Relaxed structures from a DFT study of N at the Σ13 (320)[001] symmetric tilt grain boundary in fcc Cu

They can include metastable forms and reference structures, such as a clean host or a free molecule. Learned potentials proposed many of the starting structures, and made any amorphous part.

A periodic cell (Cu150N), relaxed in r2SCAN with the first 24 atoms held:
151
Lattice="5.3635 6.4461 0 -5.3635 6.4461 0 0 0 25.2424" pbc="T T T"
Cu -1.787 2.502 0
Cu 1.788 2.502 0
Cu -3.575 6.273 0
Cu 0 6.273 0
Cu 3.576 6.273 0
Cu 0 8.948 0
Cu -1.787 4.928 1.133
Cu 1.788 4.928 1.133
Cu 0 11.374 1.133
Cu 0 1.008 1.271
Cu -1.787 7.453 1.271
Cu 1.788 7.454 1.271
Cu 0 3.432 1.736
Cu -1.787 9.878 1.736
Cu 1.788 9.878 1.736
Cu 0 3.432 23.506
Cu -1.787 9.878 23.506
Cu 1.788 9.878 23.506
Cu 0 1.008 23.971
Cu -1.787 7.453 23.971
Cu 1.788 7.454 23.971
Cu -1.787 4.928 24.109
Cu 1.788 4.928 24.109
Cu 0 11.374 24.109
Cu -3.576 5.951 2.447
Cu 0.001 5.951 2.447
Cu 3.576 5.951 2.447
Cu -3.576 8.45 2.711
Cu 0 8.449 2.711
Cu 3.575 8.45 2.71
Cu -1.786 4.425 3.435
Cu 1.788 4.425 3.437
Cu -0.001 10.87 3.434
Cu 0 0.507 3.809
Cu -1.788 6.954 3.809
Cu 1.789 6.954 3.81
Cu -0.001 2.955 4.276
Cu -1.787 9.402 4.277
Cu 1.788 9.403 4.276
Cu -3.575 5.438 4.874
Cu 0 5.439 4.878
Cu 3.576 5.439 4.877
Cu 3.574 7.934 5.249
Cu -3.577 7.935 5.252
Cu 0.001 7.934 5.251
Cu -1.788 3.943 5.849
Cu 0.001 10.39 5.849
Cu 1.788 3.943 5.851
Cu -1.79 6.432 6.298
Cu 1.788 6.43 6.304
Cu 0.001 12.879 6.298
Cu 0.001 2.472 6.749
Cu -1.79 8.917 6.75
Cu 1.788 8.916 6.752
Cu -3.576 4.932 7.343
Cu -0.001 4.926 7.344
Cu 3.577 4.926 7.344
Cu -3.577 7.424 7.725
Cu -0.005 7.422 7.72
Cu 3.579 7.423 7.72
Cu -1.791 3.453 8.316
Cu 1.788 3.457 8.331
Cu 0.003 9.899 8.317
Cu -1.79 5.91 8.789
Cu 1.787 5.906 8.791
Cu 0.002 12.357 8.789
Cu -0.001 1.992 9.173
Cu -1.787 8.437 9.173
Cu 1.787 8.433 9.169
Cu -3.575 4.42 9.869
Cu -0.021 4.419 9.861
Cu 3.597 4.418 9.862
Cu -3.576 6.915 10.163
Cu 0.005 6.907 10.154
Cu 3.57 6.907 10.153
Cu -1.809 2.984 10.85
Cu 1.787 2.964 10.873
Cu 0.021 9.43 10.85
Cu -1.81 5.405 11.344
Cu 1.788 5.444 11.312
Cu 0.024 11.851 11.344
Cu -0.026 1.46 11.476
Cu -1.763 7.908 11.478
Cu 1.788 7.932 11.485
Cu -0.165 3.875 12.621
N 1.788 3.939 12.621
Cu -3.575 6.607 12.622
Cu -0.012 6.608 12.623
Cu 3.588 6.609 12.622
Cu -1.623 10.325 12.623
Cu 1.787 10.342 12.621
Cu -0.025 1.462 13.767
Cu -1.762 7.908 13.768
Cu 1.788 7.931 13.76
Cu -1.811 5.406 13.9
Cu 1.788 5.443 13.934
Cu 0.024 11.852 13.901
Cu -1.809 2.983 14.392
Cu 1.788 2.965 14.37
Cu 0.022 9.431 14.393
Cu -3.575 6.916 15.081
Cu 0.005 6.906 15.091
Cu 3.572 6.907 15.091
Cu -3.576 4.42 15.375
Cu -0.022 4.418 15.381
Cu 3.598 4.418 15.383
Cu 0.001 1.991 16.07
Cu -1.787 8.437 16.071
Cu 1.788 8.432 16.075
Cu -1.79 5.91 16.455
Cu 1.789 5.905 16.453
Cu 0.003 12.357 16.456
Cu -1.791 3.453 16.927
Cu 1.788 3.456 16.912
Cu 0.004 9.899 16.927
Cu -3.575 7.424 17.519
Cu -0.004 7.422 17.524
Cu 3.581 7.422 17.524
Cu -3.576 4.93 17.901
Cu -0.001 4.926 17.899
Cu 3.577 4.926 17.899
Cu 0.002 2.471 18.494
Cu -1.789 8.918 18.494
Cu 1.788 8.915 18.491
Cu -1.79 6.432 18.945
Cu 1.788 6.43 18.94
Cu 0.002 12.878 18.946
Cu -1.789 3.943 19.395
Cu 1.788 3.944 19.392
Cu 0.001 10.389 19.395
Cu -3.575 7.934 19.992
Cu 0.003 7.935 19.993
Cu 3.575 7.934 19.994
Cu -3.576 5.438 20.369
Cu 0 5.439 20.365
Cu 3.576 5.439 20.364
Cu 0 2.956 20.966
Cu -1.786 9.402 20.966
Cu 1.789 9.402 20.968
Cu 0 0.507 21.433
Cu -1.788 6.954 21.433
Cu 1.788 6.953 21.432
Cu -1.787 4.425 21.808
Cu 1.789 4.426 21.805
Cu -0.001 10.871 21.808
Cu 3.576 8.45 22.533
Cu -3.575 8.45 22.532
Cu 0.001 8.45 22.532
Cu -3.575 5.952 22.796
Cu 0 5.951 22.795
Cu 3.576 5.951 22.794

A periodic cell (Cu150N), relaxed in r2SCAN with the first 24 atoms held:
151
Lattice="5.3635 6.4461 0 -5.3635 6.4461 0 0 0 25.2424" pbc="T T T"
Cu -1.787 2.502 0
Cu 1.788 2.502 0
Cu -3.575 6.273 0
Cu 0 6.273 0
Cu 3.576 6.273 0
Cu 0 8.948 0
Cu -1.787 4.928 1.133
Cu 1.788 4.928 1.133
Cu 0 11.374 1.133
Cu 0 1.008 1.271
Cu -1.787 7.453 1.271
Cu 1.788 7.454 1.271
Cu 0 3.432 1.736
Cu -1.787 9.878 1.736
Cu 1.788 9.878 1.736
Cu 0 3.432 23.506
Cu -1.787 9.878 23.506
Cu 1.788 9.878 23.506
Cu 0 1.008 23.971
Cu -1.787 7.453 23.971
Cu 1.788 7.454 23.971
Cu -1.787 4.928 24.109
Cu 1.788 4.928 24.109
Cu 0 11.374 24.109
Cu -3.576 5.952 2.446
Cu 0 5.951 2.447
Cu 3.575 5.951 2.447
Cu 0.001 8.449 2.711
Cu 3.575 8.45 2.712
Cu -3.575 8.451 2.711
Cu -1.789 4.426 3.435
Cu 1.787 4.426 3.434
Cu 0.001 10.871 3.436
Cu 0 0.508 3.807
Cu -1.788 6.953 3.809
Cu 1.788 6.954 3.809
Cu -0.001 2.958 4.275
Cu -1.786 9.404 4.276
Cu 1.788 9.402 4.277
Cu -3.576 5.438 4.876
Cu -0.002 5.44 4.876
Cu 3.576 5.438 4.873
Cu -3.578 7.935 5.247
Cu 0.001 7.935 5.251
Cu 3.575 7.934 5.25
Cu -1.789 3.946 5.849
Cu 1.785 3.947 5.844
Cu 0.003 10.39 5.855
Cu -1.791 6.436 6.3
Cu 1.788 6.433 6.297
Cu -0.002 12.877 6.293
Cu -0.003 2.475 6.748
Cu -1.789 8.92 6.745
Cu 1.789 8.921 6.753
Cu -0.002 4.937 7.345
Cu 3.577 4.928 7.339
Cu -3.573 4.932 7.351
Cu -3.585 7.424 7.716
Cu -0.001 7.427 7.722
Cu 3.576 7.426 7.721
Cu -1.787 3.462 8.32
Cu 1.784 3.464 8.308
Cu 0 9.901 8.342
Cu -1.792 5.911 8.797
Cu 1.796 5.912 8.787
Cu -0.003 12.351 8.78
Cu -0.002 1.992 9.168
Cu -1.8 8.432 9.152
Cu 1.792 8.434 9.172
Cu -3.579 4.405 9.895
Cu -0.005 4.424 9.875
Cu 3.57 4.424 9.87
Cu -3.589 6.9 10.147
Cu 0.011 6.899 10.147
Cu 3.593 6.911 10.155
Cu 1.764 3.003 10.821
Cu -1.772 2.982 10.859
Cu 0.023 9.425 10.876
Cu -1.778 5.39 11.342
Cu 1.779 5.423 11.341
Cu -0.004 11.88 11.322
Cu -1.852 7.877 11.448
Cu 0.016 1.497 11.488
Cu 1.831 7.922 11.479
Cu 0.014 3.913 12.621
Cu -3.59 6.537 12.621
Cu 0.011 6.59 12.622
Cu 3.586 6.6 12.623
N -0.711 8.931 12.621
Cu 1.878 10.366 12.622
Cu -1.879 10.478 12.623
Cu 0.017 1.496 13.756
Cu -1.852 7.876 13.794
Cu 1.832 7.922 13.767
Cu -1.779 5.39 13.902
Cu 1.777 5.423 13.902
Cu -0.003 11.88 13.924
Cu -1.771 2.981 14.384
Cu 1.765 3.002 14.423
Cu 0.023 9.425 14.365
Cu -3.588 6.898 15.095
Cu 0.011 6.899 15.097
Cu 3.594 6.911 15.091
Cu -3.578 4.403 15.349
Cu -0.005 4.423 15.368
Cu 3.569 4.423 15.373
Cu -0.002 1.99 16.076
Cu -1.798 8.431 16.09
Cu 1.792 8.433 16.073
Cu -1.792 5.91 16.447
Cu 1.795 5.912 16.457
Cu -0.001 12.35 16.464
Cu -1.787 3.46 16.923
Cu 1.783 3.462 16.935
Cu 0.001 9.9 16.901
Cu -3.584 7.423 17.527
Cu 0 7.427 17.522
Cu 3.576 7.425 17.523
Cu -3.573 4.93 17.893
Cu -0.003 4.935 17.898
Cu 3.576 4.927 17.903
Cu -0.003 2.474 18.495
Cu -1.789 8.919 18.497
Cu 1.789 8.92 18.491
Cu -1.79 6.434 18.943
Cu 1.789 6.432 18.946
Cu -0.002 12.876 18.949
Cu -1.789 3.945 19.395
Cu 1.784 3.945 19.399
Cu 0.003 10.39 19.387
Cu -3.576 7.934 19.996
Cu 0.002 7.934 19.992
Cu 3.576 7.934 19.994
Cu -3.576 5.437 20.366
Cu -0.002 5.439 20.366
Cu 3.576 5.438 20.369
Cu -0.001 2.957 20.968
Cu -1.785 9.404 20.966
Cu 1.788 9.402 20.966
Cu 0 0.507 21.435
Cu -1.788 6.953 21.433
Cu 1.788 6.954 21.434
Cu -1.788 4.426 21.808
Cu 1.787 4.426 21.809
Cu 0.002 10.871 21.806
Cu 0.001 8.449 22.532
Cu 3.575 8.449 22.531
Cu -3.574 8.451 22.532
Cu -3.576 5.952 22.796
Cu 0 5.951 22.796
Cu 3.576 5.951 22.796

A periodic cell (Cu150N), relaxed in r2SCAN with the first 24 atoms held:
151
Lattice="5.3635 6.4461 0 -5.3635 6.4461 0 0 0 25.2424" pbc="T T T"
Cu -1.787 2.502 0
Cu 1.788 2.502 0
Cu -3.575 6.273 0
Cu 0 6.273 0
Cu 3.576 6.273 0
Cu 0 8.948 0
Cu -1.787 4.928 1.133
Cu 1.788 4.928 1.133
Cu 0 11.374 1.133
Cu 0 1.008 1.271
Cu -1.787 7.453 1.271
Cu 1.788 7.454 1.271
Cu 0 3.432 1.736
Cu -1.787 9.878 1.736
Cu 1.788 9.878 1.736
Cu 0 3.432 23.506
Cu -1.787 9.878 23.506
Cu 1.788 9.878 23.506
Cu 0 1.008 23.971
Cu -1.787 7.453 23.971
Cu 1.788 7.454 23.971
Cu -1.787 4.928 24.109
Cu 1.788 4.928 24.109
Cu 0 11.374 24.109
Cu -3.575 5.951 2.45
Cu 0 5.952 2.448
Cu 3.576 5.953 2.447
Cu -3.576 8.451 2.713
Cu 0 8.451 2.715
Cu 3.576 8.452 2.715
Cu -1.789 4.428 3.438
Cu 1.789 4.427 3.437
Cu 0.001 10.873 3.438
Cu 0 0.509 3.811
Cu -1.787 6.955 3.811
Cu 1.788 6.956 3.81
Cu -0.001 2.96 4.279
Cu -1.787 9.406 4.28
Cu 1.788 9.407 4.283
Cu -3.576 5.441 4.885
Cu 0.002 5.441 4.877
Cu 3.577 5.44 4.876
Cu -3.575 7.937 5.251
Cu 0.002 7.936 5.254
Cu 3.575 7.937 5.254
Cu -1.788 3.95 5.857
Cu 1.788 3.946 5.854
Cu 0.002 10.396 5.858
Cu -1.786 6.435 6.302
Cu 1.789 6.435 6.3
Cu -0.002 12.882 6.301
Cu -0.001 2.477 6.753
Cu -1.785 8.923 6.753
Cu 1.788 8.924 6.758
Cu 0.006 4.935 7.348
Cu 3.571 4.936 7.347
Cu -3.575 4.935 7.366
Cu -3.576 7.431 7.716
Cu 0.001 7.428 7.727
Cu 3.575 7.429 7.726
Cu -1.784 3.461 8.334
Cu 1.789 3.469 8.332
Cu -0.002 9.907 8.333
Cu -1.77 5.905 8.791
Cu 1.788 5.931 8.803
Cu -0.017 12.353 8.79
Cu 0.011 1.991 9.168
Cu -1.796 8.438 9.169
Cu 1.788 8.44 9.173
Cu -3.576 4.382 9.922
Cu 0.012 4.431 9.882
Cu 3.565 4.432 9.882
Cu -3.575 6.845 10.108
Cu -0.013 6.939 10.174
Cu 3.59 6.942 10.172
Cu -1.746 2.976 10.885
Cu 1.791 3.04 10.859
Cu -0.042 9.422 10.886
Cu -1.758 5.39 11.337
Cu 1.788 5.474 11.341
Cu -0.029 11.837 11.338
Cu 0.048 1.464 11.473
Cu -1.835 7.908 11.474
Cu 1.788 7.982 11.486
Cu -0.014 4.008 12.622
Cu -3.575 6.444 12.622
Cu -0.006 6.639 12.622
Cu 3.582 6.641 12.621
N -3.586 8.476 12.62
Cu 1.786 10.355 12.622
Cu -1.772 10.455 12.622
Cu 0.046 1.464 13.769
Cu -1.833 7.913 13.768
Cu 1.787 7.982 13.758
Cu -1.758 5.392 13.906
Cu 1.789 5.475 13.904
Cu -0.029 11.839 13.907
Cu -1.746 2.978 14.357
Cu 1.789 3.041 14.382
Cu -0.039 9.424 14.359
Cu -3.575 6.849 15.134
Cu -0.014 6.942 15.072
Cu 3.59 6.941 15.07
Cu -3.575 4.385 15.322
Cu 0.011 4.433 15.361
Cu 3.564 4.432 15.362
Cu 0.01 1.992 16.074
Cu -1.797 8.439 16.074
Cu 1.788 8.441 16.07
Cu 1.789 5.933 16.441
Cu -1.771 5.907 16.452
Cu -0.016 12.354 16.453
Cu -1.785 3.462 16.909
Cu 1.788 3.47 16.909
Cu -0.002 9.909 16.91
Cu -3.575 7.432 17.526
Cu 0.001 7.43 17.517
Cu 3.575 7.43 17.516
Cu -3.576 4.935 17.877
Cu 0.005 4.936 17.894
Cu 3.571 4.936 17.895
Cu -0.002 2.478 18.489
Cu -1.785 8.924 18.489
Cu 1.788 8.924 18.485
Cu -1.786 6.436 18.941
Cu 1.788 6.436 18.943
Cu -0.001 12.883 18.941
Cu 1.788 3.947 19.388
Cu -1.79 3.95 19.385
Cu 0.001 10.396 19.386
Cu -3.575 7.938 19.991
Cu 0.003 7.938 19.989
Cu 3.575 7.937 19.989
Cu -3.576 5.441 20.358
Cu 0.001 5.442 20.365
Cu 3.576 5.441 20.365
Cu 0 2.961 20.963
Cu -1.786 9.407 20.962
Cu 1.788 9.407 20.961
Cu 0 0.51 21.431
Cu -1.787 6.956 21.431
Cu 1.789 6.956 21.433
Cu -1.789 4.428 21.804
Cu 1.789 4.427 21.805
Cu 0.002 10.874 21.805
Cu -3.575 8.451 22.53
Cu 0 8.451 22.528
Cu 3.576 8.452 22.528
Cu -3.575 5.952 22.793
Cu 0 5.952 22.794
Cu 3.576 5.953 22.795

A periodic cell (Cu150N), relaxed in r2SCAN with the first 24 atoms held:
151
Lattice="5.3635 6.4461 0 -5.3635 6.4461 0 0 0 25.2424" pbc="T T T"
Cu -1.787 2.502 0
Cu 1.788 2.502 0
Cu -3.575 6.273 0
Cu 0 6.273 0
Cu 3.576 6.273 0
Cu 0 8.948 0
Cu -1.787 4.928 1.133
Cu 1.788 4.928 1.133
Cu 0 11.374 1.133
Cu 0 1.008 1.271
Cu -1.787 7.453 1.271
Cu 1.788 7.454 1.271
Cu 0 3.432 1.736
Cu -1.787 9.878 1.736
Cu 1.788 9.878 1.736
Cu 0 3.432 23.506
Cu -1.787 9.878 23.506
Cu 1.788 9.878 23.506
Cu 0 1.008 23.971
Cu -1.787 7.453 23.971
Cu 1.788 7.454 23.971
Cu -1.787 4.928 24.109
Cu 1.788 4.928 24.109
Cu 0 11.374 24.109
Cu -3.574 5.949 2.445
Cu 3.576 5.949 2.442
Cu -0.001 5.95 2.445
Cu -3.576 8.447 2.707
Cu 0.001 8.447 2.708
Cu 3.576 8.447 2.709
Cu -1.787 4.42 3.431
Cu 1.784 4.421 3.43
Cu 0.004 10.867 3.43
Cu 0 0.501 3.8
Cu -1.788 6.949 3.809
Cu 1.788 6.948 3.802
Cu -0.002 2.947 4.274
Cu -1.788 9.397 4.273
Cu 1.79 9.394 4.274
Cu -3.569 5.432 4.87
Cu -0.006 5.431 4.87
Cu 3.576 5.428 4.862
Cu -3.576 7.924 5.244
Cu -0.001 7.923 5.244
Cu 3.576 7.919 5.245
Cu -1.788 3.931 5.842
Cu 1.781 3.93 5.834
Cu 0.008 10.376 5.834
Cu -1.788 6.421 6.301
Cu 1.782 6.416 6.282
Cu 0.006 12.864 6.281
Cu -0.006 2.45 6.745
Cu -1.788 8.905 6.743
Cu 1.794 8.896 6.745
Cu -3.566 4.913 7.336
Cu -0.009 4.914 7.337
Cu 3.575 4.918 7.307
Cu -3.585 7.404 7.721
Cu 0.009 7.403 7.721
Cu 3.575 7.403 7.715
Cu -1.787 3.438 8.313
Cu 1.77 3.435 8.283
Cu 0.018 9.881 8.283
Cu -1.788 5.883 8.804
Cu 1.786 5.889 8.767
Cu 0.001 12.335 8.767
Cu -1.788 8.376 9.136
Cu -0.015 1.967 9.172
Cu 1.803 8.412 9.172
Cu 3.576 4.447 9.754
Cu -3.56 4.386 9.881
Cu -0.015 4.386 9.882
Cu -3.61 6.852 10.156
Cu 0.034 6.852 10.156
Cu 3.575 6.888 10.155
Cu 1.713 2.929 10.815
Cu 0.073 9.377 10.813
Cu -1.789 2.951 10.875
N -1.789 9.642 11.217
Cu -1.789 5.344 11.365
Cu 1.785 5.386 11.355
Cu 0.004 11.834 11.355
Cu -0.022 1.443 11.49
Cu -1.787 7.753 11.477
Cu 1.807 7.889 11.491
Cu -0.011 3.879 12.642
Cu -3.588 6.539 12.636
Cu 0.013 6.537 12.635
Cu 3.575 6.601 12.646
Cu 1.797 10.324 12.643
Cu -1.786 10.44 12.931
Cu 0.015 1.497 13.763
Cu -1.787 7.92 13.779
Cu 1.773 7.942 13.764
Cu -1.788 5.41 13.907
Cu 1.769 5.426 13.946
Cu 0.019 11.873 13.946
Cu -1.788 2.984 14.37
Cu 1.777 2.987 14.45
Cu 0.012 9.434 14.451
Cu -3.575 6.92 15.094
Cu 0.001 6.918 15.093
Cu 3.576 6.929 15.093
Cu -3.559 4.424 15.371
Cu -0.017 4.423 15.369
Cu 3.576 4.441 15.406
Cu -0.004 1.995 16.078
Cu 1.792 8.44 16.079
Cu -1.787 8.454 16.082
Cu -1.788 5.922 16.458
Cu 1.782 5.922 16.473
Cu 0.007 12.369 16.474
Cu -1.788 3.464 16.927
Cu 1.778 3.47 16.947
Cu 0.01 9.917 16.948
Cu -3.573 7.434 17.527
Cu -0.002 7.434 17.526
Cu 3.576 7.427 17.526
Cu -3.569 4.938 17.905
Cu -0.008 4.939 17.905
Cu 3.575 4.937 17.91
Cu -0.003 2.475 18.497
Cu -1.788 8.927 18.498
Cu 1.791 8.922 18.497
Cu -1.788 6.439 18.95
Cu 1.786 6.438 18.954
Cu 0.002 12.884 18.955
Cu -1.788 3.948 19.399
Cu 1.784 3.951 19.405
Cu 0.004 10.396 19.405
Cu -3.575 7.939 19.998
Cu 0.001 7.939 19.997
Cu 3.577 7.936 19.997
Cu -3.574 5.443 20.372
Cu -0.002 5.444 20.372
Cu 3.576 5.442 20.372
Cu -0.001 2.96 20.969
Cu -1.787 9.407 20.969
Cu 1.789 9.405 20.969
Cu 0.001 0.511 21.44
Cu -1.788 6.957 21.438
Cu 1.787 6.957 21.439
Cu -1.787 4.428 21.81
Cu 1.786 4.428 21.812
Cu 0.001 10.873 21.812
Cu 3.575 8.45 22.533
Cu -3.575 8.452 22.534
Cu -0.001 8.451 22.533
Cu -3.576 5.953 22.797
Cu 0 5.954 22.798
Cu 3.575 5.952 22.797

A periodic cell (Cu149N), relaxed in r2SCAN with the first 24 atoms held:
150
Lattice="5.3635 6.4461 0 -5.3635 6.4461 0 0 0 25.2424" pbc="T T T"
Cu -1.787 2.502 0
Cu 1.788 2.502 0
Cu -3.575 6.273 0
Cu 0 6.273 0
Cu 3.576 6.273 0
Cu 0 8.948 0
Cu -1.787 4.928 1.133
Cu 1.788 4.928 1.133
Cu 0 11.374 1.133
Cu 0 1.008 1.271
Cu -1.787 7.453 1.271
Cu 1.788 7.454 1.271
Cu 0 3.432 1.736
Cu -1.787 9.878 1.736
Cu 1.788 9.878 1.736
Cu 0 3.432 23.506
Cu -1.787 9.878 23.506
Cu 1.788 9.878 23.506
Cu 0 1.008 23.971
Cu -1.787 7.453 23.971
Cu 1.788 7.454 23.971
Cu -1.787 4.928 24.109
Cu 1.788 4.928 24.109
Cu 0 11.374 24.109
Cu -3.572 5.948 2.455
Cu 0.003 5.939 2.46
Cu 3.578 5.94 2.459
Cu -3.573 8.443 2.722
Cu 0.006 8.441 2.725
Cu 3.571 8.44 2.726
Cu -1.79 4.41 3.447
Cu 0.013 10.86 3.449
Cu 1.794 4.407 3.451
Cu 0 0.494 3.821
Cu -1.776 6.941 3.824
Cu 1.79 6.93 3.825
Cu -0.005 2.939 4.291
Cu -1.771 9.387 4.295
Cu 1.79 9.381 4.321
Cu -3.564 5.425 4.891
Cu 0.002 5.403 4.901
Cu 3.586 5.408 4.902
Cu -3.565 7.917 5.26
Cu 0.02 7.903 5.282
Cu 3.565 7.903 5.274
Cu -1.799 3.909 5.886
Cu 1.795 3.91 5.884
Cu 0.026 10.362 5.888
Cu -1.764 6.403 6.318
Cu 1.79 6.377 6.324
Cu 0.007 12.853 6.31
Cu -0.009 2.442 6.757
Cu -1.756 8.89 6.767
Cu 1.794 8.866 6.855
Cu -3.562 4.9 7.369
Cu -0.022 4.863 7.405
Cu 3.609 4.873 7.398
Cu -3.555 7.403 7.715
Cu 3.558 7.38 7.744
Cu 0.035 7.375 7.77
Cu -1.837 3.392 8.421
Cu 1.805 3.42 8.372
Cu 0.069 9.838 8.414
Cu 1.782 5.827 8.805
Cu -1.804 5.876 8.809
Cu 0.033 12.328 8.792
Cu 0.01 1.965 9.133
Cu -1.755 8.411 9.163
Cu 1.773 8.343 9.439
Cu -3.579 4.417 9.928
Cu -0.096 4.328 10.004
Cu -1.682 10.795 9.964
Cu 3.656 6.863 10.13
Cu -0.047 6.86 10.181
Cu -3.573 6.96 10.16
Cu 1.817 3.097 10.926
Cu 0.179 9.395 11.2
Cu -2.055 2.906 11.303
Cu 1.782 5.539 11.329
N 2.263 7.611 11.33
Cu 0.024 1.628 11.443
Cu -1.854 5.43 11.366
Cu 0.048 11.923 11.357
Cu -1.78 8.013 11.456
Cu -0.008 4.023 12.62
Cu -0.087 6.599 12.592
Cu 3.62 6.692 12.575
Cu -3.588 6.79 12.626
Cu -1.768 10.477 12.625
Cu 1.74 10.682 12.75
Cu 1.71 8.146 13.191
Cu -0.029 1.663 13.724
Cu -1.758 8.087 13.723
Cu 1.784 5.539 13.87
Cu -1.82 5.565 13.927
Cu -0.036 12.041 13.911
Cu -1.871 3.112 14.264
Cu 1.795 3.112 14.334
Cu 0.039 9.57 14.295
Cu 0.059 7.053 14.977
Cu 3.501 7.062 14.982
Cu -3.582 7.078 15.062
Cu -0.022 4.523 15.298
Cu 3.576 4.534 15.317
Cu -3.598 4.586 15.352
Cu 1.775 8.553 15.851
Cu -0.036 2.111 16.031
Cu -1.769 8.557 16.032
Cu -1.765 6.047 16.413
Cu 1.779 6.007 16.406
Cu -0.035 12.497 16.416
Cu -1.823 3.57 16.85
Cu 1.777 3.553 16.875
Cu 0.012 10.018 16.864
Cu 0.024 7.526 17.445
Cu 3.535 7.526 17.444
Cu -3.582 7.534 17.487
Cu -3.582 5.048 17.861
Cu -0.01 5.013 17.855
Cu 3.567 5.017 17.86
Cu 1.78 9.004 18.395
Cu -0.025 2.556 18.451
Cu -1.779 9.002 18.453
Cu -0.019 0.071 18.908
Cu -1.78 6.517 18.907
Cu 1.779 6.503 18.907
Cu -1.805 4.018 19.353
Cu 1.781 4.006 19.359
Cu 0.005 10.466 19.356
Cu 0.007 7.995 19.948
Cu 3.558 7.994 19.946
Cu -3.581 7.998 19.962
Cu -3.579 5.505 20.341
Cu -0.005 5.49 20.341
Cu 3.569 5.49 20.343
Cu -0.011 3.001 20.939
Cu -1.785 9.448 20.94
Cu 1.785 9.449 20.923
Cu -0.009 0.548 21.411
Cu -1.787 6.995 21.412
Cu 1.785 6.99 21.413
Cu -1.795 4.459 21.79
Cu 1.784 4.454 21.791
Cu 0.001 10.906 21.79
Cu -3.577 8.47 22.512
Cu 0.002 8.47 22.51
Cu 3.571 8.47 22.51
Cu -3.578 5.97 22.785
Cu -0.002 5.966 22.785
Cu 3.573 5.967 22.786

A periodic cell (Cu150N), relaxed in r2SCAN with the first 24 atoms held:
151
Lattice="5.3635 6.4461 0 -5.3635 6.4461 0 0 0 25.2424" pbc="T T T"
Cu -1.787 2.502 0
Cu 1.788 2.502 0
Cu -3.575 6.273 0
Cu 0 6.273 0
Cu 3.576 6.273 0
Cu 0 8.948 0
Cu -1.787 4.928 1.133
Cu 1.788 4.928 1.133
Cu 0 11.374 1.133
Cu 0 1.008 1.271
Cu -1.787 7.453 1.271
Cu 1.788 7.454 1.271
Cu 0 3.432 1.736
Cu -1.787 9.878 1.736
Cu 1.788 9.878 1.736
Cu 0 3.432 23.506
Cu -1.787 9.878 23.506
Cu 1.788 9.878 23.506
Cu 0 1.008 23.971
Cu -1.787 7.453 23.971
Cu 1.788 7.454 23.971
Cu -1.787 4.928 24.109
Cu 1.788 4.928 24.109
Cu 0 11.374 24.109
Cu -3.575 5.946 2.444
Cu 0 5.947 2.445
Cu 3.575 5.946 2.445
Cu -3.576 8.443 2.709
Cu 0.001 8.444 2.71
Cu 3.576 8.442 2.71
Cu -1.787 4.417 3.431
Cu 1.784 4.413 3.428
Cu 0.006 10.861 3.429
Cu 0.002 0.496 3.805
Cu -1.788 6.945 3.805
Cu 1.787 6.941 3.806
Cu -0.005 2.941 4.27
Cu -1.788 9.392 4.272
Cu 1.793 9.388 4.271
Cu -3.571 5.424 4.87
Cu -0.003 5.424 4.869
Cu 3.577 5.421 4.862
Cu -3.577 7.918 5.246
Cu 0.001 7.917 5.246
Cu 3.576 7.909 5.25
Cu -1.787 3.919 5.842
Cu 1.782 3.923 5.831
Cu 0.007 10.369 5.832
Cu -1.788 6.415 6.292
Cu 1.788 6.404 6.29
Cu 0.001 12.85 6.288
Cu -0.004 2.441 6.741
Cu -1.788 8.894 6.737
Cu 1.792 8.886 6.741
Cu -3.564 4.897 7.331
Cu -0.009 4.897 7.33
Cu 3.576 4.905 7.316
Cu -3.58 7.393 7.715
Cu 0.004 7.392 7.716
Cu 3.575 7.392 7.729
Cu -1.787 3.422 8.316
Cu 1.771 3.426 8.288
Cu 0.018 9.872 8.288
Cu -1.787 5.882 8.774
Cu 1.763 5.887 8.767
Cu 0.025 12.333 8.766
Cu -1.788 8.397 9.147
Cu -0.003 1.958 9.172
Cu 1.791 8.405 9.173
Cu 3.576 4.354 9.766
Cu -3.54 4.396 9.87
Cu -0.035 4.396 9.87
Cu -3.553 6.897 10.165
Cu -0.021 6.897 10.165
Cu 3.576 6.906 10.16
Cu 1.771 2.966 10.806
Cu 0.018 9.415 10.808
Cu -1.788 2.961 10.879
N 3.577 5.294 11.447
Cu -1.788 5.398 11.353
Cu 1.659 5.408 11.361
Cu 0.13 11.858 11.36
Cu 0.036 1.515 11.504
Cu -1.786 7.956 11.484
Cu 1.752 7.96 11.504
Cu -0.023 3.916 12.638
Cu -3.535 6.618 12.643
Cu -0.04 6.616 12.643
Cu 1.808 10.363 12.638
Cu 3.576 6.75 12.715
Cu -1.788 10.281 12.742
Cu 0.047 1.538 13.784
Cu -1.787 7.975 13.768
Cu 1.741 7.984 13.784
Cu -1.789 5.424 13.923
Cu 1.753 5.46 13.947
Cu 0.036 11.906 13.948
Cu -1.788 2.984 14.353
Cu 1.802 3.028 14.424
Cu -0.012 9.474 14.425
Cu -3.558 6.931 15.102
Cu -0.017 6.931 15.101
Cu 3.577 6.968 15.117
Cu -3.562 4.423 15.366
Cu -0.013 4.423 15.364
Cu 3.576 4.469 15.382
Cu 0.015 2.008 16.097
Cu -1.786 8.464 16.088
Cu 1.774 8.454 16.096
Cu -1.787 5.927 16.468
Cu 1.78 5.933 16.465
Cu 0.009 12.38 16.466
Cu -1.788 3.469 16.915
Cu 1.79 3.485 16.939
Cu -0.002 9.932 16.939
Cu -3.569 7.444 17.532
Cu -0.006 7.444 17.532
Cu 3.576 7.446 17.537
Cu -3.571 4.945 17.902
Cu -0.005 4.945 17.902
Cu 3.575 4.953 17.907
Cu 0 2.488 18.504
Cu -1.788 8.938 18.503
Cu 1.789 8.935 18.503
Cu -5.36 6.448 18.951
Cu -1.788 6.446 18.955
Cu 1.784 6.448 18.951
Cu -1.787 3.954 19.395
Cu 1.786 3.959 19.401
Cu 0.003 10.405 19.401
Cu -3.574 7.946 20
Cu 0 7.947 20
Cu 3.576 7.947 20.003
Cu -3.575 5.448 20.372
Cu -0.001 5.448 20.372
Cu 3.576 5.45 20.369
Cu 0.001 2.965 20.974
Cu -1.787 9.413 20.973
Cu 1.788 9.412 20.972
Cu 0.001 0.515 21.438
Cu -1.787 6.962 21.44
Cu 1.787 6.961 21.439
Cu -1.788 4.431 21.808
Cu 1.789 4.434 21.81
Cu -0.001 10.879 21.81
Cu -3.576 8.454 22.536
Cu 0 8.454 22.535
Cu 3.576 8.454 22.537
Cu -3.575 5.955 22.798
Cu 0 5.956 22.798
Cu 3.576 5.955 22.797
